Relaxed structures from a DFT study of Ta at the coincidence interface of Rh(111) with O-terminated α-quartz SiO2(0001)

They can include metastable forms and reference structures, such as a clean host or a free molecule. Learned potentials proposed many of the starting structures, and made any amorphous part.

A periodic cell (O48Rh91Si20Ta), relaxed in r2SCAN with the first 25 atoms held:
160
Lattice="9.4058 2.3273 0 -6.7184 6.982 0 1.2485 0.1723 25.9086" pbc="T T T"
Si 6.759 2.801 22.11
Si -1.368 5.138 22.058
Si 3.538 5.823 22.062
Si 2.086 1.313 22.208
O 3.373 4.377 22.746
O -1.417 3.805 22.944
O 6.399 4.162 22.872
O -1.533 6.417 23.088
O -4.511 6.906 23.083
O 6.554 1.607 23.213
O 1.36 2.375 23.244
O 3.611 6.901 23.314
Rh -2.983 6.443 24.559
Rh 3.714 4.147 24.734
Rh -0.254 1.803 24.829
Rh 5.121 1.808 24.815
Rh 1.062 4.144 24.845
Rh 6.403 4.155 24.824
Rh -0.327 6.392 24.82
Rh 5.032 6.444 24.834
Rh 1.053 8.769 24.837
Rh 3.719 8.832 24.817
Rh 2.431 1.874 24.937
Rh -1.655 4.065 24.865
Rh 2.333 6.461 24.858
Rh 2.506 0.867 1.042
Rh 3.824 3.198 1.035
Rh 6.519 3.208 1.038
Rh -0.219 5.515 1.029
Rh 5.141 5.525 1.047
Rh 1.152 7.863 1.046
Rh -0.194 0.851 1.104
Rh -1.564 3.198 1.106
Rh 1.154 3.203 1.112
Rh -2.923 5.52 1.054
Rh 2.476 5.515 1.112
Rh -1.549 7.832 1.116
Rh 3.842 7.854 1.061
Rh 7.854 2.394 3.241
Rh -4.243 4.74 3.243
Rh -0.205 2.4 3.267
Rh 2.484 2.399 3.258
Rh 5.173 2.396 3.271
Rh -1.562 4.718 3.279
Rh 1.133 4.735 3.267
Rh 3.825 4.723 3.252
Rh 6.512 4.719 3.266
Rh -0.212 7.046 3.252
Rh 2.477 7.05 3.286
Rh -5.578 7.054 3.254
Rh -2.883 7.052 3.286
Rh 1.137 1.623 5.461
Rh 3.82 1.623 5.469
Rh 6.508 1.626 5.456
Rh -2.904 3.942 5.459
Rh -0.209 3.949 5.456
Rh 2.477 3.947 5.462
Rh 5.161 3.947 5.452
Rh 7.856 3.945 5.456
Rh -4.243 6.278 5.459
Rh -1.552 6.271 5.467
Rh 1.141 6.283 5.458
Rh 3.819 6.278 5.461
Rh 2.48 8.606 5.459
Rh -0.207 5.512 7.625
Rh 5.169 5.509 7.622
Rh -0.206 0.847 7.654
Rh 2.467 0.835 7.652
Rh -1.543 3.16 7.665
Rh 1.129 3.18 7.669
Rh 3.809 3.179 7.662
Rh 6.512 3.168 7.663
Rh -2.891 5.49 7.658
Rh 2.469 5.492 7.678
Rh -1.555 7.831 7.663
Rh 1.14 7.828 7.653
Rh 3.808 7.82 7.673
Rh 5.145 2.406 9.797
Rh 6.494 4.702 9.831
Rh -5.573 7.029 9.848
Rh -2.911 7.035 9.808
Rh -0.213 7.045 9.812
Rh 5.157 7.049 9.81
Rh -0.199 2.382 9.858
Rh 2.449 2.407 9.926
Rh 7.845 2.384 9.89
Rh -1.543 4.671 9.852
Rh 1.152 4.724 9.891
Rh 3.775 4.72 9.854
Rh 2.479 7.036 9.93
Rh 3.837 1.603 11.919
Rh -2.929 3.944 11.929
Rh 5.149 3.944 11.93
Rh -1.551 6.209 11.901
Rh 6.468 1.693 11.992
Rh -0.17 3.973 12.013
Rh 7.848 4.007 12.025
Rh 3.805 6.281 12.041
Rh 1.101 6.38 12.039
Rh 2.462 8.592 12.037
Rh 1.135 1.575 12.05
Rh -4.196 6.289 12.065
Ta 2.488 3.907 12.39
O 4.99 1.442 13.734
O 9.825 2.542 13.714
O 5.405 5.969 13.653
O 3.773 3.706 13.909
O 1.224 4.173 13.901
O 7.948 4.374 13.995
O 0.361 6.657 14.132
O -3.717 6.198 14.269
Rh -1.691 6.536 14.335
Si 4.381 2.533 14.838
Si 8.959 3.414 14.796
Si -3.62 4.663 14.84
Si 1.152 5.474 14.903
O -2.002 4.713 15.336
O 2.609 6.021 15.317
O 0.683 1.879 15.651
O 5.588 3.117 15.707
O 3.317 1.762 15.765
O 8.143 2.491 15.872
O 5.011 6.521 16.169
O 0.413 5.002 16.262
Si 1.938 1.553 16.598
Si 3.523 6.093 16.645
Si 6.75 2.549 16.681
Si -1.092 4.709 16.737
O -4.885 7.041 17.209
O -0.382 8.049 17.167
O -1.227 3.259 17.375
O 3.475 4.669 17.396
O 3.026 7.232 17.666
O 1.932 2.575 17.837
O -1.551 5.851 17.788
O 6.777 3.498 17.981
Si -0.96 7.23 18.44
Si 3.753 8.505 18.35
Si 2.616 3.859 18.512
Si 7.344 4.881 18.568
O 6.151 5.859 18.991
O 9.282 2.35 19.056
O 1.431 4.745 19.131
O 4.55 1.024 19.182
O 0.236 6.993 19.499
O 4.806 8.033 19.471
O 3.609 3.419 19.694
O -1.09 2.3 19.831
Si 5.696 6.881 20.156
Si 4.365 2.155 20.344
Si 9.103 3.308 20.344
Si 1.042 5.82 20.269
O 5.829 2.611 20.809
O 1.173 1.301 20.881
O -2.454 5.263 20.869
O 2.362 6.319 21.044
O 4.899 6.013 21.233
O 0.088 5.173 21.376
O 3.567 1.62 21.64
O 8.282 2.654 21.563

A periodic cell (O48Rh91Si20Ta), relaxed in r2SCAN with the first 25 atoms held:
160
Lattice="9.4058 2.3273 0 -6.7184 6.982 0 1.2485 0.1723 25.9086" pbc="T T T"
Si 6.759 2.801 22.11
Si -1.368 5.138 22.058
Si 3.538 5.823 22.062
Si 2.086 1.313 22.208
O 3.373 4.377 22.746
O -1.417 3.805 22.944
O 6.399 4.162 22.872
O -1.533 6.417 23.088
O -4.511 6.906 23.083
O 6.554 1.607 23.213
O 1.36 2.375 23.244
O 3.611 6.901 23.314
Rh -2.983 6.443 24.559
Rh 3.714 4.147 24.734
Rh -0.254 1.803 24.829
Rh 5.121 1.808 24.815
Rh 1.062 4.144 24.845
Rh 6.403 4.155 24.824
Rh -0.327 6.392 24.82
Rh 5.032 6.444 24.834
Rh 1.053 8.769 24.837
Rh 3.719 8.832 24.817
Rh 2.431 1.874 24.937
Rh -1.655 4.065 24.865
Rh 2.333 6.461 24.858
Rh 2.507 0.854 1.041
Rh 3.825 3.187 1.033
Rh 6.519 3.199 1.037
Rh -2.923 5.51 1.049
Rh -0.219 5.504 1.029
Rh 5.14 5.517 1.048
Rh 1.153 7.853 1.046
Rh -0.193 0.839 1.102
Rh -1.562 3.187 1.102
Rh 1.154 3.192 1.114
Rh 2.477 5.503 1.107
Rh -1.547 7.822 1.114
Rh 3.841 7.842 1.065
Rh 7.858 2.372 3.241
Rh -4.243 4.715 3.246
Rh 3.827 4.701 3.247
Rh -0.209 7.025 3.248
Rh -0.202 2.378 3.266
Rh 2.487 2.376 3.254
Rh 5.177 2.374 3.269
Rh -1.559 4.697 3.272
Rh 1.137 4.714 3.267
Rh 6.516 4.696 3.263
Rh -5.576 7.033 3.257
Rh -2.882 7.028 3.284
Rh 2.479 7.03 3.288
Rh 2.481 3.913 5.45
Rh 5.168 3.917 5.448
Rh 7.861 3.914 5.449
Rh 1.148 1.59 5.464
Rh 3.826 1.587 5.466
Rh 6.511 1.591 5.455
Rh -2.897 3.912 5.451
Rh -0.205 3.919 5.457
Rh -4.231 6.236 5.467
Rh -1.548 6.242 5.457
Rh 1.141 6.248 5.455
Rh 3.82 6.241 5.467
Rh 2.486 8.574 5.464
Rh -0.206 0.794 7.634
Rh -1.534 3.119 7.645
Rh 3.816 3.136 7.646
Rh -2.895 5.449 7.65
Rh -0.194 5.465 7.634
Rh 5.167 5.458 7.638
Rh 2.47 0.811 7.668
Rh 1.125 3.146 7.673
Rh 6.523 3.123 7.659
Rh 2.476 5.456 7.659
Rh -1.546 7.781 7.666
Rh 1.144 7.78 7.656
Rh 3.813 7.782 7.672
Rh 5.156 2.358 9.801
Rh -1.537 4.637 9.832
Rh 3.789 4.687 9.815
Rh 6.495 4.664 9.813
Rh -5.575 6.974 9.832
Rh -2.896 6.971 9.817
Rh -0.21 6.979 9.818
Rh 5.159 7.002 9.822
Rh 2.45 2.332 9.879
Rh 7.847 2.332 9.882
Rh -0.202 2.364 9.857
Rh 2.475 7 9.931
Rh 1.112 4.664 9.953
Rh 3.818 1.54 11.903
Rh -2.875 3.876 11.932
Rh 7.809 3.911 11.936
Rh -1.475 6.11 11.94
Rh 1.175 1.511 12.011
Rh 6.462 1.581 11.986
Rh 2.475 3.875 12.01
Rh 5.173 3.916 11.951
Rh 3.817 6.245 12.025
Rh 2.507 8.563 12.026
Rh -4.157 6.176 12.071
Rh 1.114 6.308 12.06
Ta -0.174 3.745 12.543
O 4.994 1.432 13.706
O 9.843 2.641 13.688
O 3.777 3.702 13.698
O 5.612 5.89 13.72
O -1.08 2.426 13.863
O 0.854 4.231 14.111
O 0.403 6.802 14.205
O -3.677 6.165 14.258
Rh -1.654 6.569 14.375
Si 4.315 2.583 14.717
Si 9.023 3.553 14.755
Si -3.533 4.65 14.866
Si 1.123 5.58 14.983
O 2.664 5.954 15.28
O -1.931 4.764 15.418
O 7.979 2.684 15.631
O 3.259 1.805 15.656
O 5.455 3.197 15.668
O 0.656 1.905 15.768
O 5.052 6.539 16.176
O 0.456 5.252 16.426
Si 1.978 1.598 16.621
Si 6.675 2.673 16.587
Si 3.553 6.127 16.622
Si -1.044 4.845 16.832
O -4.813 7.091 17.244
O -0.365 8.177 17.157
O -1.111 3.399 17.485
O 3.52 4.758 17.464
O 3.021 7.324 17.562
O 2.02 2.634 17.843
O -1.593 5.989 17.826
O 6.81 3.634 17.865
Si 3.763 8.541 18.331
Si -0.946 7.358 18.438
Si 2.635 3.936 18.542
Si 7.381 4.955 18.571
O 9.284 2.388 19.025
O 6.167 5.906 18.987
O 1.416 4.803 19.122
O 4.55 1.148 19.16
O 0.244 7.073 19.499
O 4.764 8.025 19.477
O 3.583 3.509 19.767
O -1.116 2.295 19.86
Si 5.684 6.898 20.163
Si 9.097 3.306 20.344
Si 1.032 5.876 20.263
Si 4.35 2.226 20.364
O 5.827 2.652 20.81
O 1.168 1.296 20.884
O -2.477 5.285 20.89
O 2.356 6.338 21.055
O 4.895 6.007 21.227
O 0.071 5.203 21.349
O 3.565 1.633 21.641
O 8.279 2.631 21.555

A periodic cell (O48Rh92Si20Ta), relaxed in r2SCAN with the first 25 atoms held:
161
Lattice="9.4058 2.3273 0 -6.7184 6.982 0 1.2485 0.1723 25.9086" pbc="T T T"
Si 6.759 2.801 22.11
Si -1.368 5.138 22.058
Si 3.538 5.823 22.062
Si 2.086 1.313 22.208
O 3.373 4.377 22.746
O -1.417 3.805 22.944
O 6.399 4.162 22.872
O -1.533 6.417 23.088
O -4.511 6.906 23.083
O 6.554 1.607 23.213
O 1.36 2.375 23.244
O 3.611 6.901 23.314
Rh -2.983 6.443 24.559
Rh 3.714 4.147 24.734
Rh -0.254 1.803 24.829
Rh 5.121 1.808 24.815
Rh 1.062 4.144 24.845
Rh 6.403 4.155 24.824
Rh -0.327 6.392 24.82
Rh 5.032 6.444 24.834
Rh 1.053 8.769 24.837
Rh 3.719 8.832 24.817
Rh 2.431 1.874 24.937
Rh -1.655 4.065 24.865
Rh 2.333 6.461 24.858
Rh 2.507 0.858 1.028
Rh 3.822 3.193 1.023
Rh 6.519 3.205 1.025
Rh -2.925 5.518 1.035
Rh -0.221 5.512 1.02
Rh 5.138 5.52 1.036
Rh 3.842 7.848 1.048
Rh 1.152 7.859 1.036
Rh -0.196 0.845 1.091
Rh -1.564 3.193 1.09
Rh 1.154 3.201 1.098
Rh 2.475 5.509 1.095
Rh -1.547 7.829 1.102
Rh -0.206 2.392 3.241
Rh 2.483 2.387 3.227
Rh 5.171 2.387 3.246
Rh 7.854 2.383 3.223
Rh -4.244 4.728 3.217
Rh -1.562 4.711 3.248
Rh 1.133 4.725 3.247
Rh 3.824 4.713 3.23
Rh 6.514 4.71 3.239
Rh -5.581 7.044 3.229
Rh -0.213 7.038 3.233
Rh -2.886 7.04 3.257
Rh 2.479 7.039 3.257
Rh 1.139 1.606 5.42
Rh 3.823 1.605 5.431
Rh 6.506 1.61 5.424
Rh -2.908 3.931 5.419
Rh -0.214 3.939 5.42
Rh 2.48 3.931 5.415
Rh 5.166 3.934 5.42
Rh 7.853 3.931 5.418
Rh -4.243 6.258 5.425
Rh -1.555 6.262 5.426
Rh 1.136 6.269 5.426
Rh 3.818 6.258 5.428
Rh 2.477 8.589 5.426
Rh -0.209 0.822 7.603
Rh 2.465 0.829 7.612
Rh -1.547 3.145 7.603
Rh 1.127 3.163 7.604
Rh 3.809 3.155 7.615
Rh 6.512 3.153 7.612
Rh -2.907 5.477 7.609
Rh -0.209 5.482 7.604
Rh 2.486 5.487 7.607
Rh 5.171 5.487 7.61
Rh -1.558 7.804 7.623
Rh 1.137 7.805 7.618
Rh 3.812 7.815 7.616
Rh -0.208 2.353 9.747
Rh 5.168 2.378 9.746
Rh -1.574 4.689 9.746
Rh 7.844 2.34 9.82
Rh 2.481 2.37 9.797
Rh 1.181 4.721 9.801
Rh 3.815 4.709 9.757
Rh 6.503 4.67 9.815
Rh -5.592 7.009 9.81
Rh -2.911 7.01 9.771
Rh -0.218 7.012 9.774
Rh 2.452 7.03 9.829
Rh 5.15 7.029 9.789
Rh 1.157 1.598 11.9
Rh 3.806 1.564 11.872
Rh 6.48 1.625 11.921
Rh -2.947 3.901 11.914
Rh -0.191 3.937 11.861
Rh 5.123 3.957 11.922
Rh -1.575 6.208 11.889
Rh 3.787 6.259 11.907
Rh 2.475 3.925 11.992
Rh 7.843 3.88 11.953
Rh -4.243 6.249 12.006
Rh 1.092 6.274 12.045
Rh 2.5 8.57 11.988
O 5.045 1.45 13.665
O 3.889 3.784 13.714
Ta -0.936 3.462 14.038
O 6.454 5.973 14
O 2.899 8.598 13.98
O 8.233 3.906 14.124
O 0.512 6.661 14.165
Rh -1.55 6.61 14.415
O -3.621 6.266 14.479
Si 4.425 2.621 14.688
O 0.728 4.062 14.774
Si 9.083 2.733 14.953
Si -3.392 4.802 15.054
Si 1.176 5.591 15.174
O 2.746 5.858 15.366
O 5.635 3.165 15.614
O -1.733 4.899 15.621
O 0.769 1.359 15.679
O 3.347 1.897 15.655
O 8.052 2.178 16.059
O 5.154 6.446 16.196
Si 2.083 1.538 16.591
Si 6.65 2.583 16.73
O 0.514 5.65 16.678
Si 3.641 6.12 16.685
Si -0.873 4.962 17.093
O -4.536 7.14 17.441
O -0.709 8.243 17.374
O -0.965 3.429 17.524
O 3.169 7.411 17.511
O 3.588 4.806 17.602
O 1.926 2.751 17.65
O 6.857 3.695 17.864
O -1.615 5.925 18.118
Si 3.868 8.588 18.379
Si 2.586 3.93 18.53
Si 7.454 4.989 18.584
Si -1.053 7.354 18.669
O 9.343 2.436 18.99
O 6.235 5.947 18.973
O 1.375 4.812 19.122
O 4.423 1.02 19.433
O 0.259 7.129 19.585
O 4.733 7.988 19.579
O 3.464 3.414 19.767
O -1.07 2.319 19.882
Si 5.698 6.864 20.192
Si 9.125 3.308 20.34
Si 1.035 5.885 20.289
Si 4.305 2.247 20.478
O 5.803 2.706 20.806
O 1.209 1.286 20.862
O -2.484 5.278 20.91
O 2.374 6.34 21.042
O 4.903 5.934 21.213
O 0.074 5.191 21.352
O 8.273 2.621 21.517
O 3.582 1.718 21.801

A periodic cell (O48Rh91Si20Ta), relaxed in r2SCAN with the first 25 atoms held:
160
Lattice="9.4058 2.3273 0 -6.7184 6.982 0 1.2485 0.1723 25.9086" pbc="T T T"
Si 6.759 2.801 22.11
Si -1.368 5.138 22.058
Si 3.538 5.823 22.062
Si 2.086 1.313 22.208
O 3.373 4.377 22.746
O -1.417 3.805 22.944
O 6.399 4.162 22.872
O -1.533 6.417 23.088
O -4.511 6.906 23.083
O 6.554 1.607 23.213
O 1.36 2.375 23.244
O 3.611 6.901 23.314
Rh -2.983 6.443 24.559
Rh 3.714 4.147 24.734
Rh -0.254 1.803 24.829
Rh 5.121 1.808 24.815
Rh 1.062 4.144 24.845
Rh 6.403 4.155 24.824
Rh -0.327 6.392 24.82
Rh 5.032 6.444 24.834
Rh 1.053 8.769 24.837
Rh 3.719 8.832 24.817
Rh 2.431 1.874 24.937
Rh -1.655 4.065 24.865
Rh 2.333 6.461 24.858
Rh 2.517 0.87 1.041
Rh 3.833 3.203 1.039
Rh 6.529 3.213 1.036
Rh -0.21 5.519 1.029
Rh 5.149 5.527 1.046
Rh 1.161 7.867 1.047
Rh -0.183 0.854 1.105
Rh -1.553 3.203 1.103
Rh 1.167 3.209 1.11
Rh -2.913 5.525 1.052
Rh 2.486 5.522 1.112
Rh -1.537 7.84 1.118
Rh 3.853 7.859 1.06
Rh 7.874 2.402 3.242
Rh -4.221 4.748 3.236
Rh -0.185 2.41 3.263
Rh 2.504 2.408 3.253
Rh 5.193 2.403 3.278
Rh -1.542 4.729 3.273
Rh 1.155 4.743 3.268
Rh 3.847 4.732 3.26
Rh 6.537 4.729 3.261
Rh -5.557 7.062 3.257
Rh -2.863 7.061 3.284
Rh -0.188 7.055 3.254
Rh 2.501 7.059 3.288
Rh 1.167 1.638 5.454
Rh 3.853 1.636 5.468
Rh 6.543 1.637 5.456
Rh -2.874 3.96 5.453
Rh -0.18 3.966 5.452
Rh 2.51 3.967 5.461
Rh 5.199 3.964 5.456
Rh 7.889 3.962 5.455
Rh -4.212 6.288 5.462
Rh -1.519 6.284 5.462
Rh 1.174 6.297 5.462
Rh 3.853 6.29 5.463
Rh 2.514 8.62 5.468
Rh 2.523 0.868 7.632
Rh 6.542 3.199 7.639
Rh -0.155 5.523 7.637
Rh 5.207 5.53 7.639
Rh -0.169 0.864 7.656
Rh -1.503 3.184 7.659
Rh 1.163 3.193 7.653
Rh 3.852 3.191 7.661
Rh -2.855 5.509 7.66
Rh 2.518 5.499 7.681
Rh -1.501 7.839 7.663
Rh 1.188 7.852 7.651
Rh 3.857 7.85 7.681
Rh 2.528 2.406 9.836
Rh 5.215 2.423 9.796
Rh -2.862 7.061 9.807
Rh -0.14 7.067 9.81
Rh 5.201 7.072 9.826
Rh -0.172 2.389 9.852
Rh 7.909 2.385 9.891
Rh -1.486 4.695 9.851
Rh 1.218 4.733 9.904
Rh 3.844 4.734 9.861
Rh 6.544 4.712 9.856
Rh -5.555 7.044 9.889
Rh 2.531 7.058 9.913
Rh 3.845 1.615 11.915
Rh -2.825 3.989 11.949
Rh -1.491 6.262 11.886
Rh 1.206 1.641 11.951
Rh 6.535 1.682 11.983
Rh -0.157 3.963 12.029
Rh 5.223 3.953 11.96
Rh 7.928 3.979 12.043
Rh 3.906 6.366 12.047
Rh -4.175 6.313 12.09
Rh 1.131 6.414 12.076
Rh 2.521 4.042 12.22
Ta 2.555 8.613 12.238
O 5.445 6.001 13.626
O 5.098 1.413 13.718
O 3.955 3.7 13.735
O 1.146 4.073 13.786
O 7.952 4.136 14.03
O 2.647 8.856 14.095
O 0.396 6.596 14.154
O -3.71 6.229 14.273
Rh -1.651 6.519 14.329
Si 4.442 2.549 14.752
Si -3.623 4.687 14.832
Si 1.161 5.332 14.836
Si 8.878 3.199 14.941
O -2.012 4.698 15.327
O 2.619 5.85 15.296
O 0.777 1.666 15.464
O 3.359 1.783 15.669
O 5.585 3.144 15.709
O 4.99 6.527 16.137
O 8.107 2.599 16.224
O 0.415 4.854 16.2
Si 1.994 1.515 16.503
Si 3.51 6.081 16.622
Si -1.086 4.618 16.714
Si 6.62 2.586 16.817
O -4.808 7.047 17.223
O -0.524 8.063 17.201
O -1.288 3.158 17.329
O 3.517 4.71 17.464
O 3.008 7.278 17.581
O 1.913 2.615 17.676
O -1.494 5.76 17.787
O 6.566 3.52 18.125
Si 3.747 8.52 18.318
Si 2.615 3.82 18.474
Si -0.975 7.155 18.458
Si 7.29 4.88 18.591
O 9.284 2.383 19.023
O 6.169 5.942 18.987
O 1.43 4.673 19.143
O -2.177 7.868 19.269
O 0.281 6.955 19.453
O 4.748 8.032 19.483
O 3.586 3.294 19.635
O -1.105 2.308 19.826
Si 5.676 6.913 20.169
Si 9.102 3.317 20.33
Si 1.054 5.781 20.253
Si 4.367 2.089 20.354
O 5.818 2.588 20.818
O 1.172 1.308 20.878
O -2.482 5.294 20.898
O 2.362 6.294 21.035
O 4.898 6.006 21.23
O 0.076 5.165 21.357
O 8.278 2.656 21.546
O 3.572 1.617 21.673

A periodic cell (O48Rh91Si20Ta), relaxed in r2SCAN with the first 25 atoms held:
160
Lattice="9.4058 2.3273 0 -6.7184 6.982 0 1.2485 0.1723 25.9086" pbc="T T T"
Si 6.759 2.801 22.11
Si -1.368 5.138 22.058
Si 3.538 5.823 22.062
Si 2.086 1.313 22.208
O 3.373 4.377 22.746
O -1.417 3.805 22.944
O 6.399 4.162 22.872
O -1.533 6.417 23.088
O -4.511 6.906 23.083
O 6.554 1.607 23.213
O 1.36 2.375 23.244
O 3.611 6.901 23.314
Rh -2.983 6.443 24.559
Rh 3.714 4.147 24.734
Rh -0.254 1.803 24.829
Rh 5.121 1.808 24.815
Rh 1.062 4.144 24.845
Rh 6.403 4.155 24.824
Rh -0.327 6.392 24.82
Rh 5.032 6.444 24.834
Rh 1.053 8.769 24.837
Rh 3.719 8.832 24.817
Rh 2.431 1.874 24.937
Rh -1.655 4.065 24.865
Rh 2.333 6.461 24.858
Rh 2.5 0.881 1.046
Rh 3.815 3.213 1.035
Rh 6.511 3.223 1.037
Rh -2.931 5.538 1.05
Rh -0.228 5.529 1.033
Rh 5.134 5.541 1.047
Rh 1.145 7.876 1.047
Rh -0.204 0.867 1.103
Rh -1.572 3.214 1.104
Rh 1.144 3.22 1.11
Rh 2.469 5.532 1.109
Rh -1.555 7.849 1.112
Rh 3.834 7.87 1.058
Rh 7.837 2.425 3.238
Rh -4.258 4.768 3.234
Rh -0.223 2.433 3.267
Rh 2.466 2.431 3.252
Rh 5.157 2.427 3.266
Rh 6.495 4.75 3.265
Rh -1.579 4.751 3.282
Rh 1.117 4.764 3.269
Rh 3.808 4.752 3.254
Rh -5.596 7.083 3.253
Rh -2.901 7.086 3.279
Rh -0.224 7.076 3.257
Rh 2.463 7.081 3.283
Rh 6.484 1.675 5.448
Rh 1.115 1.667 5.457
Rh 3.796 1.667 5.466
Rh -2.927 3.991 5.451
Rh -0.239 3.997 5.466
Rh 2.456 3.99 5.456
Rh 5.139 3.992 5.462
Rh 7.831 3.99 5.452
Rh -4.266 6.321 5.454
Rh -1.577 6.327 5.461
Rh 1.121 6.329 5.456
Rh 3.8 6.321 5.458
Rh 2.457 8.655 5.458
Rh -1.569 3.231 7.645
Rh -2.928 5.554 7.645
Rh -0.22 5.565 7.64
Rh 5.127 5.559 7.638
Rh -1.583 7.881 7.64
Rh -0.245 0.911 7.655
Rh 2.434 0.912 7.663
Rh 1.103 3.237 7.659
Rh 3.784 3.24 7.674
Rh 6.476 3.228 7.665
Rh 2.439 5.558 7.655
Rh 1.115 7.895 7.654
Rh 3.781 7.887 7.662
Rh 5.112 2.495 9.838
Rh -1.578 4.764 9.829
Rh 1.101 4.801 9.85
Rh 6.455 4.771 9.823
Rh -2.944 7.112 9.798
Rh -0.251 7.138 9.793
Rh 5.12 7.106 9.788
Rh -0.254 2.453 9.866
Rh 2.424 2.45 9.893
Rh 7.773 2.471 9.896
Rh 3.79 4.761 9.931
Rh -5.622 7.104 9.851
Rh 2.416 7.122 9.897
Rh 3.756 1.684 11.94
Rh -2.883 4.039 11.876
Rh -1.593 6.349 11.865
Rh 1.129 1.615 12.039
Rh 6.378 1.816 12.033
Rh 7.75 4.046 12.043
Rh -0.272 4.057 12.031
Rh 2.364 4.054 12.027
Rh 3.758 6.417 11.955
Rh 1.038 6.463 12.045
Rh 2.391 8.706 12.027
Rh -4.257 6.312 12.056
Ta 5.054 4.203 12.354
O 9.824 2.58 13.699
O 1.129 4.112 13.748
O 5.552 5.776 13.65
O 4.977 1.356 13.759
O 4.041 3.682 13.962
O 7.872 4.318 14.046
O 0.345 6.624 14.127
O -3.739 6.037 14.238
Rh -1.697 6.448 14.317
Si 8.945 3.402 14.809
Si 1.146 5.368 14.791
Si 5.822 6.856 14.841
Si 4.435 2.437 14.902
O 2.613 5.908 15.224
O -1.99 4.636 15.353
O 0.667 1.884 15.651
O 3.286 1.731 15.761
O 5.634 2.969 15.803
O 8.206 2.429 15.899
O 5 6.382 16.128
O 0.441 4.913 16.19
Si 1.909 1.522 16.598
Si 3.485 6.011 16.58
Si 6.834 2.449 16.741
Si -1.043 4.643 16.731
O -4.915 6.997 17.173
O -0.272 7.947 17.216
O -1.197 3.2 17.38
O 3.425 4.606 17.363
O 3.014 7.18 17.586
O -1.498 5.784 17.788
O 1.911 2.514 17.861
O 6.843 3.423 18.021
Si 3.744 8.434 18.308
Si 2.598 3.81 18.509
Si -0.934 7.165 18.464
Si 7.387 4.825 18.581
O 6.186 5.787 19.013
O 9.292 2.261 19.068
O 1.424 4.702 19.145
O -2.148 7.971 19.172
O 4.825 7.955 19.397
O 0.227 6.948 19.558
O 3.621 3.385 19.67
O -1.031 2.257 19.83
Si 5.715 6.841 20.142
Si 4.377 2.127 20.333
Si 9.123 3.245 20.343
Si 1.048 5.773 20.292
O 5.833 2.6 20.807
O 1.191 1.245 20.876
O -2.441 5.251 20.852
O 2.37 6.302 21.036
O 4.904 6.013 21.238
O 0.105 5.133 21.41
O 3.568 1.614 21.633
O 8.283 2.63 21.568
